Relaxed structures from a DFT study of the Mo vacancy at the 1/2⟨111⟩ edge dislocation in Mo (Im-3m)

They can include metastable forms and reference structures, such as a clean host or a free molecule. Learned potentials proposed many of the starting structures, and made any amorphous part.

The defect in the dipole's cell (Mo608), relaxed in PBEsol with the first 429 atoms held:
608
Lattice="39.4671 0 0 0.48 30.9928 -2.5555 0 0 7.6665" pbc="T T T"
Mo 0.737 15.525 -1.279
Mo 19.166 15.548 -1.276
Mo 3.352 15.666 -1.283
Mo 16.553 15.688 -1.271
Mo 5.978 15.79 -1.285
Mo 13.926 15.808 -1.269
Mo 8.623 15.868 -1.281
Mo 11.278 15.875 -1.274
Mo 0.596 20.058 -1.292
Mo 3.249 20.169 -1.292
Mo 16.651 20.191 -1.264
Mo 5.921 20.255 -1.288
Mo 8.605 20.305 -1.281
Mo 11.294 20.31 -1.274
Mo 13.979 20.27 -1.267
Mo 39.84 24.508 -1.276
Mo 3.116 24.606 -1.279
Mo 16.776 24.633 -1.279
Mo 5.853 24.684 -1.278
Mo 8.585 24.732 -1.278
Mo 11.314 24.739 -1.277
Mo 14.043 24.704 -1.277
Mo 36.798 28.696 -1.271
Mo 39.632 28.833 -1.274
Mo 19.711 28.874 -1.284
Mo 2.982 28.958 -1.275
Mo 16.897 29.002 -1.282
Mo 5.782 29.067 -1.276
Mo 8.563 29.141 -1.276
Mo 14.105 29.103 -1.283
Mo 11.332 29.156 -1.281
Mo 7.921 9.15 -0.061
Mo 0.536 0.027 -0.001
Mo 17.433 0.123 -0.001
Mo 3.369 0.162 -0.002
Mo 6.193 0.287 -0.003
Mo 14.602 0.259 -0.001
Mo 8.998 0.365 -0.001
Mo 11.792 0.355 -0.001
Mo 26 4.092 0.002
Mo 28.751 4.053 -0.001
Mo 31.499 4.063 -0.003
Mo 34.255 4.121 -0.004
Mo 23.237 4.174 0.003
Mo 37.024 4.211 -0.005
Mo 0.342 4.321 -0.009
Mo 20.457 4.281 0.006
Mo 3.151 4.448 -0.015
Mo 17.654 4.41 0.012
Mo 6.005 4.602 -0.018
Mo 14.806 4.567 0.015
Mo 11.882 4.737 0
Mo 8.942 4.756 -0.001
Mo 26.061 8.509 -0.007
Mo 28.769 8.474 -0.003
Mo 31.477 8.481 0.001
Mo 34.185 8.527 0.005
Mo 23.36 8.578 -0.009
Mo 36.887 8.604 0.007
Mo 20.668 8.673 -0.008
Mo 39.581 8.703 0.005
Mo 2.783 8.817 0
Mo 17.996 8.785 -0.003
Mo 15.368 8.926 0.015
Mo 5.402 8.957 -0.021
Mo 10.372 9.237 0.008
Mo 36.768 13.08 0.011
Mo 20.845 13.179 -0.012
Mo 39.395 13.207 0.009
Mo 2.541 13.349 0.006
Mo 18.233 13.32 -0.008
Mo 5.145 13.5 0.004
Mo 15.631 13.474 -0.004
Mo 7.76 13.626 0.002
Mo 13.021 13.609 -0.001
Mo 10.391 13.67 0
Mo 39.271 17.75 -0.011
Mo 2.426 17.883 -0.013
Mo 5.066 17.995 -0.012
Mo 15.719 17.981 0.014
Mo 7.724 18.072 -0.007
Mo 10.396 18.096 0.002
Mo 13.065 18.064 0.01
Mo 39.064 22.264 -0.007
Mo 2.286 22.367 -0.008
Mo 15.813 22.448 0.007
Mo 4.986 22.452 -0.007
Mo 7.693 22.509 -0.004
Mo 10.401 22.529 0.001
Mo 13.109 22.507 0.004
Mo 38.8 26.642 0.008
Mo 2.124 26.756 0.004
Mo 4.898 26.854 0.002
Mo 7.657 26.924 0.001
Mo 10.407 26.95 0
Mo 13.156 26.926 -0.003
Mo 15.914 26.857 -0.004
Mo 35.763 30.797 -0.001
Mo 21.696 30.924 -0.001
Mo 38.594 30.931 -0.001
Mo 12.836 9.119 0.058
Mo 4.847 6.682 1.25
Mo 7.726 6.818 1.226
Mo 30.587 1.847 1.276
Mo 25.041 1.926 1.281
Mo 27.819 1.855 1.279
Mo 33.362 1.905 1.274
Mo 22.242 2.038 1.281
Mo 36.157 2.006 1.274
Mo 38.969 2.127 1.272
Mo 19.421 2.17 1.283
Mo 2.33 2.26 1.269
Mo 16.58 2.319 1.285
Mo 5.179 2.408 1.269
Mo 8.033 2.543 1.271
Mo 13.721 2.477 1.281
Mo 10.875 2.571 1.279
Mo 25.12 6.316 1.276
Mo 27.85 6.268 1.276
Mo 30.578 6.262 1.276
Mo 33.309 6.298 1.277
Mo 22.385 6.396 1.278
Mo 36.044 6.367 1.277
Mo 19.643 6.496 1.283
Mo 38.785 6.46 1.275
Mo 2.066 6.567 1.267
Mo 16.886 6.612 1.296
Mo 14.068 6.742 1.31
Mo 11.056 6.852 1.3
Mo 27.882 10.699 1.27
Mo 30.571 10.69 1.277
Mo 33.258 10.725 1.284
Mo 22.534 10.842 1.262
Mo 25.2 10.752 1.264
Mo 35.934 10.801 1.29
Mo 38.594 10.906 1.29
Mo 1.764 11.03 1.288
Mo 19.887 10.957 1.265
Mo 17.268 11.093 1.27
Mo 4.369 11.178 1.281
Mo 14.681 11.264 1.281
Mo 6.945 11.353 1.271
Mo 12.107 11.42 1.286
Mo 9.524 11.462 1.274
Mo 38.463 15.43 1.279
Mo 1.608 15.573 1.275
Mo 17.425 15.642 1.284
Mo 4.225 15.71 1.271
Mo 6.857 15.822 1.271
Mo 14.804 15.772 1.287
Mo 9.509 15.879 1.276
Mo 12.163 15.86 1.284
Mo 1.477 20.097 1.264
Mo 4.138 20.201 1.263
Mo 14.872 20.248 1.29
Mo 6.814 20.276 1.27
Mo 9.502 20.311 1.276
Mo 12.19 20.302 1.284
Mo 1.288 24.542 1.279
Mo 4.029 24.635 1.277
Mo 6.765 24.704 1.276
Mo 9.495 24.739 1.278
Mo 12.223 24.732 1.278
Mo 14.953 24.684 1.278
Mo 37.745 28.743 1.284
Mo 1.106 28.876 1.282
Mo 3.917 28.997 1.28
Mo 17.833 28.961 1.272
Mo 6.712 29.097 1.28
Mo 12.255 29.145 1.275
Mo 15.033 29.074 1.272
Mo 9.486 29.154 1.278
Mo 37.95 4.246 2.55
Mo 1.275 4.361 2.545
Mo 4.096 4.495 2.539
Mo 6.971 4.659 2.537
Mo 26.964 8.493 2.55
Mo 21.564 8.639 2.547
Mo 24.26 8.552 2.547
Mo 6.254 9.014 2.521
Mo 8.748 9.203 2.507
Mo 19.102 13.271 2.546
Mo 0.676 17.796 2.544
Mo 3.303 17.923 2.542
Mo 5.95 18.025 2.544
Mo 0.491 22.3 2.548
Mo 3.185 22.398 2.547
Mo 5.887 22.475 2.549
Mo 1.48 0.072 2.554
Mo 18.378 0.075 2.554
Mo 4.312 0.206 2.554
Mo 15.544 0.216 2.554
Mo 7.13 0.321 2.553
Mo 12.727 0.331 2.556
Mo 9.93 0.373 2.554
Mo 24.16 4.143 2.558
Mo 26.917 4.074 2.557
Mo 29.666 4.051 2.554
Mo 32.417 4.078 2.552
Mo 35.176 4.148 2.552
Mo 21.386 4.243 2.561
Mo 18.592 4.365 2.566
Mo 15.761 4.51 2.57
Mo 12.871 4.684 2.567
Mo 9.923 4.78 2.555
Mo 29.671 8.472 2.554
Mo 32.38 8.492 2.558
Mo 35.087 8.55 2.561
Mo 37.787 8.635 2.562
Mo 1.008 8.739 2.56
Mo 18.882 8.746 2.551
Mo 3.665 8.86 2.552
Mo 16.235 8.876 2.562
Mo 13.665 9.045 2.599
Mo 11.18 9.222 2.593
Mo 35.006 13.008 2.566
Mo 37.646 13.12 2.566
Mo 0.801 13.253 2.564
Mo 3.409 13.399 2.561
Mo 16.498 13.422 2.551
Mo 6.015 13.547 2.559
Mo 13.892 13.569 2.553
Mo 8.635 13.652 2.557
Mo 11.269 13.661 2.556
Mo 16.6 17.945 2.569
Mo 13.952 18.041 2.567
Mo 8.614 18.086 2.55
Mo 11.287 18.092 2.56
Mo 16.712 22.421 2.562
Mo 8.596 22.52 2.553
Mo 11.304 22.526 2.557
Mo 14.012 22.491 2.56
Mo 39.732 26.682 2.562
Mo 3.05 26.791 2.558
Mo 16.837 26.826 2.55
Mo 5.819 26.882 2.557
Mo 8.574 26.938 2.556
Mo 11.323 26.948 2.554
Mo 14.074 26.907 2.552
Mo 36.706 30.841 2.555
Mo 39.539 30.976 2.555
Mo 28.742 1.844 3.833
Mo 25.969 1.896 3.836
Mo 31.511 1.86 3.83
Mo 34.292 1.935 3.829
Mo 23.177 1.997 3.836
Mo 37.092 2.045 3.829
Mo 20.364 2.124 3.837
Mo 0.443 2.17 3.827
Mo 3.277 2.308 3.824
Mo 17.53 2.267 3.84
Mo 14.674 2.425 3.839
Mo 6.132 2.458 3.825
Mo 8.98 2.568 3.826
Mo 11.822 2.555 3.837
Mo 26.031 6.296 3.831
Mo 28.759 6.262 3.831
Mo 31.488 6.269 3.831
Mo 34.22 6.318 3.832
Mo 23.297 6.366 3.832
Mo 36.957 6.397 3.832
Mo 0.233 6.494 3.828
Mo 20.558 6.461 3.835
Mo 2.987 6.605 3.816
Mo 17.809 6.572 3.845
Mo 5.788 6.724 3.801
Mo 8.73 6.847 3.791
Mo 26.093 10.73 3.821
Mo 28.778 10.691 3.827
Mo 31.467 10.697 3.834
Mo 34.152 10.747 3.842
Mo 23.421 10.809 3.817
Mo 36.823 10.834 3.845
Mo 20.767 10.916 3.819
Mo 39.476 10.945 3.845
Mo 18.138 11.045 3.824
Mo 2.636 11.076 3.842
Mo 5.231 11.236 3.833
Mo 15.54 11.203 3.832
Mo 7.805 11.399 3.826
Mo 12.967 11.376 3.841
Mo 10.387 11.468 3.835
Mo 39.334 15.478 3.833
Mo 2.48 15.62 3.828
Mo 18.296 15.595 3.837
Mo 15.679 15.732 3.841
Mo 5.101 15.752 3.825
Mo 7.739 15.848 3.828
Mo 13.045 15.837 3.841
Mo 10.394 15.881 3.835
Mo 39.184 20.016 3.82
Mo 2.362 20.134 3.819
Mo 5.028 20.23 3.821
Mo 15.762 20.221 3.846
Mo 7.709 20.293 3.827
Mo 10.398 20.313 3.834
Mo 13.085 20.288 3.841
Mo 38.925 24.473 3.838
Mo 2.202 24.575 3.833
Mo 4.942 24.661 3.832
Mo 7.675 24.72 3.832
Mo 10.405 24.741 3.833
Mo 13.133 24.72 3.833
Mo 15.864 24.66 3.832
Mo 38.689 28.789 3.839
Mo 2.045 28.918 3.836
Mo 18.771 28.919 3.827
Mo 4.851 29.034 3.835
Mo 15.964 29.04 3.828
Mo 7.638 29.122 3.835
Mo 13.179 29.128 3.829
Mo 10.409 29.159 3.832
Mo 15.018 6.695 3.86
Mo 12.106 6.833 3.881
Mo 19.324 0.027 5.11
Mo 2.425 0.117 5.11
Mo 5.254 0.248 5.109
Mo 16.488 0.17 5.109
Mo 8.065 0.348 5.109
Mo 13.663 0.298 5.111
Mo 10.86 0.369 5.109
Mo 25.081 4.116 5.113
Mo 27.834 4.061 5.111
Mo 30.582 4.054 5.108
Mo 33.335 4.097 5.107
Mo 22.313 4.207 5.115
Mo 36.099 4.179 5.106
Mo 19.526 4.322 5.119
Mo 38.878 4.283 5.103
Mo 2.211 4.403 5.099
Mo 5.047 4.546 5.093
Mo 16.71 4.458 5.126
Mo 13.843 4.626 5.127
Mo 7.948 4.712 5.099
Mo 10.895 4.772 5.108
Mo 25.16 8.528 5.103
Mo 27.866 8.482 5.106
Mo 30.574 8.474 5.11
Mo 33.283 8.508 5.114
Mo 22.462 8.607 5.102
Mo 35.988 8.576 5.117
Mo 19.774 8.708 5.104
Mo 38.685 8.668 5.117
Mo 1.898 8.776 5.114
Mo 17.114 8.829 5.112
Mo 4.54 8.907 5.101
Mo 14.512 8.981 5.139
Mo 7.095 9.082 5.061
Mo 9.574 9.234 5.087
Mo 35.888 13.042 5.121
Mo 19.972 13.224 5.099
Mo 38.521 13.163 5.121
Mo 1.672 13.3 5.119
Mo 4.277 13.45 5.115
Mo 17.365 13.37 5.104
Mo 14.762 13.523 5.107
Mo 6.886 13.59 5.114
Mo 12.146 13.64 5.111
Mo 9.513 13.667 5.112
Mo 38.4 17.703 5.101
Mo 1.55 17.84 5.099
Mo 17.478 17.906 5.124
Mo 4.184 17.96 5.098
Mo 14.837 18.013 5.123
Mo 6.836 18.051 5.101
Mo 9.504 18.094 5.109
Mo 12.177 18.081 5.118
Mo 1.388 22.334 5.103
Mo 4.085 22.426 5.103
Mo 6.79 22.494 5.105
Mo 9.499 22.527 5.11
Mo 12.207 22.519 5.113
Mo 14.913 22.471 5.117
Mo 37.864 26.6 5.121
Mo 1.196 26.72 5.116
Mo 3.974 26.824 5.113
Mo 17.761 26.792 5.105
Mo 6.739 26.905 5.112
Mo 9.491 26.947 5.111
Mo 12.239 26.94 5.108
Mo 14.993 26.884 5.107
Mo 34.821 30.755 5.111
Mo 37.65 30.886 5.111
Mo 20.75 30.972 5.11
Mo 12.011 9.179 5.168
Mo 6.746 6.771 6.35
Mo 29.665 1.842 6.388
Mo 26.895 1.872 6.391
Mo 32.435 1.88 6.385
Mo 24.11 1.959 6.391
Mo 35.223 1.969 6.385
Mo 21.304 2.08 6.392
Mo 38.03 2.085 6.383
Mo 1.385 2.214 6.382
Mo 18.477 2.218 6.394
Mo 4.227 2.357 6.38
Mo 15.628 2.372 6.396
Mo 7.084 2.505 6.384
Mo 12.77 2.521 6.391
Mo 9.927 2.575 6.386
Mo 24.209 6.34 6.387
Mo 26.94 6.28 6.386
Mo 29.668 6.26 6.387
Mo 32.398 6.281 6.387
Mo 35.132 6.341 6.387
Mo 21.472 6.427 6.389
Mo 37.871 6.428 6.387
Mo 1.149 6.53 6.381
Mo 18.727 6.533 6.397
Mo 3.913 6.644 6.367
Mo 15.956 6.653 6.412
Mo 13.098 6.794 6.433
Mo 9.837 6.851 6.375
Mo 26.987 10.712 6.378
Mo 29.674 10.688 6.385
Mo 32.363 10.709 6.392
Mo 24.31 10.779 6.374
Mo 35.044 10.772 6.399
Mo 21.649 10.878 6.373
Mo 37.71 10.868 6.401
Mo 0.888 10.987 6.401
Mo 19.011 11 6.377
Mo 3.505 11.125 6.396
Mo 16.403 11.146 6.383
Mo 6.089 11.297 6.385
Mo 13.826 11.325 6.396
Mo 8.665 11.438 6.381
Mo 11.248 11.452 6.396
Mo 37.592 15.383 6.391
Mo 29.639 19.537 -1.293
Mo 27.104 19.627 -1.296
Mo 32.197 19.659 -1.295
Mo 24.539 19.785 -1.283
Mo 34.787 19.81 -1.288
Mo 37.41 19.939 -1.291
Mo 21.946 19.957 -1.271
Mo 19.311 20.087 -1.266
Mo 28.165 24.077 -1.344
Mo 25.151 24.249 -1.315
Mo 34.287 24.275 -1.253
Mo 22.308 24.415 -1.295
Mo 37.081 24.392 -1.267
Mo 19.532 24.539 -1.285
Mo 28.269 28.429 -1.279
Mo 31.107 28.445 -1.272
Mo 25.432 28.54 -1.28
Mo 33.956 28.557 -1.271
Mo 22.57 28.712 -1.283
Mo 31.37 24.137 -1.232
Mo 28.783 21.801 -0.063
Mo 28.788 12.908 -0.007
Mo 31.461 12.921 0.002
Mo 26.121 12.956 -0.013
Mo 34.121 12.984 0.007
Mo 23.47 13.05 -0.017
Mo 28.801 17.329 -0.009
Mo 26.178 17.427 -0.015
Mo 31.423 17.366 -0.007
Mo 34.034 17.49 -0.013
Mo 23.571 17.57 0.001
Mo 36.647 17.623 -0.012
Mo 20.969 17.729 0.007
Mo 18.354 17.866 0.012
Mo 31.228 21.812 0.038
Mo 26.365 21.889 -0.037
Mo 33.737 22.018 0.011
Mo 23.852 22.109 -0.015
Mo 36.371 22.149 0
Mo 21.208 22.255 -0.004
Mo 18.52 22.363 0.006
Mo 30.198 26.234 -0.007
Mo 27.273 26.257 -0.013
Mo 24.371 26.445 -0.014
Mo 33.121 26.36 0.014
Mo 35.986 26.508 0.014
Mo 21.512 26.622 -0.011
Mo 18.699 26.753 -0.007
Mo 30.146 30.631 -0.001
Mo 27.353 30.658 0.001
Mo 32.949 30.688 0.002
Mo 24.542 30.768 0
Mo 27.908 15.139 1.269
Mo 30.566 15.127 1.275
Mo 25.265 15.217 1.267
Mo 33.213 15.196 1.279
Mo 35.84 15.308 1.278
Mo 22.643 15.352 1.27
Mo 20.035 15.5 1.277
Mo 27.938 19.548 1.268
Mo 30.509 19.547 1.266
Mo 25.375 19.701 1.279
Mo 33.079 19.686 1.277
Mo 35.666 19.85 1.269
Mo 22.804 19.899 1.283
Mo 20.19 20.046 1.289
Mo 38.294 19.979 1.265
Mo 17.542 20.161 1.291
Mo 26.096 24.21 1.264
Mo 29.277 24.161 1.284
Mo 32.378 24.195 1.306
Mo 35.227 24.318 1.302
Mo 23.235 24.371 1.26
Mo 38.004 24.431 1.286
Mo 20.453 24.5 1.27
Mo 17.697 24.605 1.275
Mo 29.216 28.421 1.281
Mo 26.384 28.491 1.273
Mo 32.055 28.475 1.281
Mo 34.906 28.602 1.285
Mo 23.527 28.652 1.273
Mo 20.669 28.82 1.272
Mo 27.009 12.933 2.544
Mo 24.352 13.016 2.539
Mo 21.717 13.134 2.541
Mo 27.044 17.372 2.549
Mo 32.294 17.405 2.549
Mo 34.907 17.532 2.547
Mo 37.518 17.667 2.546
Mo 27.223 21.82 2.526
Mo 29.609 21.754 2.527
Mo 22.462 26.567 2.544
Mo 19.634 26.712 2.549
Mo 29.679 12.906 2.551
Mo 32.35 12.935 2.56
Mo 29.667 17.341 2.555
Mo 24.442 17.515 2.554
Mo 21.839 17.679 2.563
Mo 19.228 17.824 2.568
Mo 32.045 21.896 2.622
Mo 24.723 22.046 2.553
Mo 34.6 22.062 2.576
Mo 22.101 22.21 2.559
Mo 37.26 22.188 2.555
Mo 19.419 22.331 2.561
Mo 28.262 26.233 2.558
Mo 31.192 26.274 2.563
Mo 25.349 26.369 2.551
Mo 34.087 26.415 2.571
Mo 36.928 26.553 2.569
Mo 28.285 30.639 2.556
Mo 31.078 30.639 2.556
Mo 25.482 30.726 2.555
Mo 33.886 30.722 2.556
Mo 22.654 30.863 2.555
Mo 28.793 15.127 3.826
Mo 31.446 15.148 3.83
Mo 26.144 15.182 3.823
Mo 34.088 15.232 3.835
Mo 23.514 15.305 3.824
Mo 36.713 15.349 3.834
Mo 20.904 15.452 3.83
Mo 28.793 19.561 3.833
Mo 31.346 19.617 3.841
Mo 26.251 19.653 3.844
Mo 23.682 19.847 3.842
Mo 33.923 19.754 3.834
Mo 36.535 19.896 3.825
Mo 21.073 20.008 3.846
Mo 18.428 20.124 3.846
Mo 27.166 24.086 3.832
Mo 24.187 24.313 3.814
Mo 21.381 24.454 3.826
Mo 18.613 24.572 3.829
Mo 30.161 28.424 3.838
Mo 27.326 28.457 3.831
Mo 33.006 28.513 3.838
Mo 24.481 28.596 3.829
Mo 35.856 28.65 3.84
Mo 21.619 28.766 3.829
Mo 30.401 24.129 3.869
Mo 33.339 24.242 3.875
Mo 36.157 24.353 3.853
Mo 27.898 12.918 5.102
Mo 30.571 12.911 5.109
Mo 25.235 12.984 5.097
Mo 33.236 12.959 5.117
Mo 22.594 13.093 5.096
Mo 27.92 17.348 5.105
Mo 30.547 17.343 5.1
Mo 33.164 17.445 5.1
Mo 25.304 17.457 5.11
Mo 22.705 17.625 5.115
Mo 35.777 17.577 5.102
Mo 20.1 17.778 5.121
Mo 29.927 21.914 5.137
Mo 25.752 22.007 5.064
Mo 32.74 21.997 5.143
Mo 35.458 22.109 5.116
Mo 23.036 22.166 5.11
Mo 38.154 22.225 5.107
Mo 20.319 22.293 5.115
Mo 17.62 22.395 5.117
Mo 29.23 26.217 5.112
Mo 26.306 26.309 5.094
Mo 32.16 26.314 5.129
Mo 23.416 26.508 5.102
Mo 35.039 26.465 5.126
Mo 20.569 26.669 5.101
Mo 29.215 30.629 5.113
Mo 26.419 30.687 5.111
Mo 32.012 30.659 5.111
Mo 23.599 30.813 5.112
Mo 29.68 15.122 6.383
Mo 27.028 15.157 6.377
Mo 32.331 15.169 6.388
Mo 24.392 15.264 6.381
Mo 34.967 15.267 6.39
Mo 21.773 15.402 6.384
